Relaxed structures: Im-3m Ta(110) on Pnma Cr3C2(001)

6 cells of Ta(110) on 3 of Cr3C2(001), with [1-1-1] along [010]; the film is strained by +1.0% and −2.2% in the plane and +0.7% along its normal. The learned potential PET-MAD placed the film on the substrate, for up to three pairs of terminations. DFT then relaxed up to 6 Å on each side of the interface, with the rest of the substrate held and the rest of the film rigid, and the same atoms of each slab alone.

The interface (C24Cr36Ta30), relaxed in r2SCAN+rVV10:
90
Lattice="2.7898 0 0 0 16.2962 0 0 0 34.56" pbc="T T F"
C 2.088 3.154 6.76
C 2.088 8.586 6.76
C 2.088 14.018 6.76
Cr 0.694 1.8 6.921
Cr 0.694 7.232 6.921
Cr 0.694 12.664 6.921
Cr 0.695 4.395 7.303
Cr 0.695 9.827 7.303
Cr 0.695 15.259 7.303
C 2.09 0.463 7.491
C 2.09 5.895 7.491
C 2.09 11.328 7.491
Cr 2.092 2.804 8.849
Cr 2.092 8.236 8.849
Cr 2.092 13.668 8.849
Cr 0.694 0.763 9.065
Cr 0.694 6.195 9.065
Cr 0.694 11.627 9.065
C 0.697 4.19 9.294
C 0.697 9.622 9.294
C 0.697 15.054 9.294
C 2.091 1.323 10.428
C 2.091 6.755 10.428
C 2.091 12.187 10.428
Cr 2.09 4.733 10.648
Cr 2.09 10.165 10.648
Cr 2.09 15.597 10.648
Cr 0.695 2.659 11.026
Cr 0.695 8.091 11.026
Cr 0.695 13.523 11.026
C 0.694 4.917 12.154
C 0.714 10.283 12.192
C 0.679 15.753 12.166
Cr 2.059 1.02 12.436
Cr 2.1 6.481 12.466
Cr 2.111 11.876 12.453
Cr 2.083 3.734 12.943
Cr 2.119 9.135 13.037
Cr 2.071 14.609 12.983
C 0.657 2.178 13.241
C 0.711 13.031 13.28
C 0.721 7.55 13.42
Cr 0.688 5.385 14.326
Cr 0.751 10.841 14.407
Cr 0.632 16.266 14.394
Cr 2.023 2.037 14.758
Cr 2.115 12.933 14.802
C 2.007 4.024 14.959
Cr 2.133 7.476 14.955
C 2.052 14.925 15.025
C 2.189 9.518 15.068
C 0.584 1.515 16.152
C 0.753 12.431 16.2
Cr 0.607 3.487 16.309
Cr 2.196 5.519 16.365
Cr 0.813 8.987 16.422
Cr 0.643 14.395 16.387
Cr 1.928 0.159 16.488
C 0.764 7.003 16.488
Cr 2.164 11.051 16.495
Ta 0.57 1.758 18.448
Ta 2.196 7.294 18.381
Ta 1.265 12.674 18.427
Ta 1.364 4.492 18.582
Ta 0.267 9.981 18.666
Ta 2.411 15.338 18.657
Ta 1.384 0.444 20.907
Ta 2.324 3.148 20.888
Ta 0.351 5.889 20.871
Ta 1.254 8.566 20.87
Ta 2.201 11.312 20.898
Ta 0.407 13.999 20.889
Ta 0.387 1.795 23.211
Ta 1.317 4.511 23.211
Ta 2.247 7.228 23.211
Ta 0.387 9.944 23.211
Ta 1.317 12.659 23.211
Ta 2.247 15.376 23.211
Ta 1.32 0.439 25.586
Ta 2.25 3.155 25.586
Ta 0.39 5.871 25.586
Ta 1.32 8.587 25.586
Ta 2.25 11.303 25.586
Ta 0.39 14.019 25.586
Ta 0.394 1.798 27.807
Ta 1.323 4.514 27.807
Ta 2.253 7.23 27.807
Ta 0.394 9.946 27.807
Ta 1.323 12.662 27.807
Ta 2.253 15.378 27.807

The strained slab of Im-3m Ta(110) alone (Ta30), relaxed in r2SCAN+rVV10:
30
Lattice="2.7898 0 0 0 16.2962 0 0 0 22.4" pbc="T T F"
Ta 0.386 1.751 6.614
Ta 1.317 4.467 6.614
Ta 2.247 7.183 6.614
Ta 0.386 9.899 6.614
Ta 1.316 12.614 6.614
Ta 2.246 15.331 6.614
Ta 1.316 0.393 8.875
Ta 2.247 3.109 8.875
Ta 0.387 5.825 8.875
Ta 1.317 8.541 8.875
Ta 2.246 11.257 8.875
Ta 0.386 13.973 8.875
Ta 0.387 1.751 11.201
Ta 1.317 4.467 11.201
Ta 2.247 7.183 11.201
Ta 0.387 9.899 11.201
Ta 1.317 12.615 11.201
Ta 2.247 15.331 11.201
Ta 1.32 0.395 13.576
Ta 2.25 3.111 13.576
Ta 0.39 5.827 13.576
Ta 1.32 8.543 13.576
Ta 2.25 11.259 13.576
Ta 0.39 13.975 13.576
Ta 0.394 1.754 15.797
Ta 1.324 4.47 15.797
Ta 2.254 7.186 15.797
Ta 0.394 9.902 15.797
Ta 1.324 12.618 15.797
Ta 2.254 15.334 15.797

The interface (C24Cr36Ta30), relaxed in r2SCAN+rVV10:
90
Lattice="2.7898 0 0 0 16.2962 0 0 0 34.56" pbc="T T F"
Cr 0.7 5.384 6.809
Cr 0.7 10.816 6.809
Cr 0.7 16.248 6.809
Cr 2.088 1.985 6.984
Cr 2.088 7.417 6.984
Cr 2.088 12.849 6.984
C 2.094 4.061 7.234
C 2.094 9.493 7.234
C 2.094 14.925 7.234
C 0.695 1.438 8.264
C 0.695 6.87 8.264
C 0.695 12.302 8.264
Cr 0.698 3.42 8.476
Cr 0.698 8.852 8.476
Cr 0.698 14.284 8.476
Cr 2.093 0.064 8.864
Cr 2.093 5.496 8.864
Cr 2.093 10.928 8.864
C 2.093 3.276 10.043
C 2.093 8.708 10.043
C 2.093 14.14 10.043
Cr 0.698 1.73 10.31
Cr 0.698 7.162 10.31
Cr 0.698 12.594 10.31
Cr 0.697 4.431 10.849
Cr 0.697 9.864 10.849
Cr 0.697 15.296 10.849
C 2.093 0.556 11.114
C 2.093 5.989 11.114
C 2.093 11.421 11.114
Cr 2.097 2.812 12.288
Cr 2.074 8.248 12.304
Cr 2.103 13.675 12.278
Cr 0.715 0.748 12.629
Cr 0.684 6.178 12.637
Cr 0.694 11.601 12.646
C 0.719 15.024 12.847
C 0.696 4.159 12.873
C 0.669 9.59 12.898
C 2.119 1.332 13.943
C 2.07 6.748 13.964
C 2.091 12.186 13.962
Cr 2.088 4.739 14.196
Cr 2.064 10.193 14.237
Cr 2.128 15.609 14.183
Cr 0.702 13.528 14.43
Cr 0.732 2.663 14.478
Cr 0.661 8.084 14.492
C 0.776 15.898 15.689
C 0.668 4.966 15.762
C 0.623 10.382 15.83
Cr 2.228 1.087 15.99
Cr 2.058 6.494 16.009
Cr 2.049 11.902 16.128
Cr 2.063 3.731 16.388
Cr 1.98 9.127 16.393
C 0.705 13.244 16.364
Cr 2.162 14.648 16.417
C 0.874 2.126 16.897
C 0.628 7.54 16.923
Ta 0.694 5.354 18.255
Ta 1.084 16.231 18.292
Ta 0.26 10.646 18.38
Ta 0.657 13.392 18.515
Ta 2.413 2.577 18.569
Ta 2.001 7.957 18.597
Ta 0.544 1.224 20.831
Ta 1.517 3.963 20.823
Ta 1.706 12.058 20.802
Ta 2.422 14.814 20.786
Ta 2.624 6.594 20.852
Ta 0.814 9.341 20.858
Ta 2.529 2.566 23.153
Ta 0.669 5.282 23.153
Ta 1.599 7.998 23.153
Ta 2.529 10.714 23.153
Ta 0.669 13.43 23.153
Ta 1.599 16.146 23.153
Ta 0.672 1.209 25.527
Ta 1.602 3.925 25.527
Ta 2.532 6.641 25.527
Ta 0.672 9.357 25.527
Ta 1.602 12.073 25.527
Ta 2.532 14.79 25.527
Ta 2.536 2.568 27.749
Ta 0.676 5.285 27.749
Ta 1.606 8.001 27.749
Ta 2.536 10.717 27.749
Ta 0.676 13.433 27.749
Ta 1.606 16.149 27.749
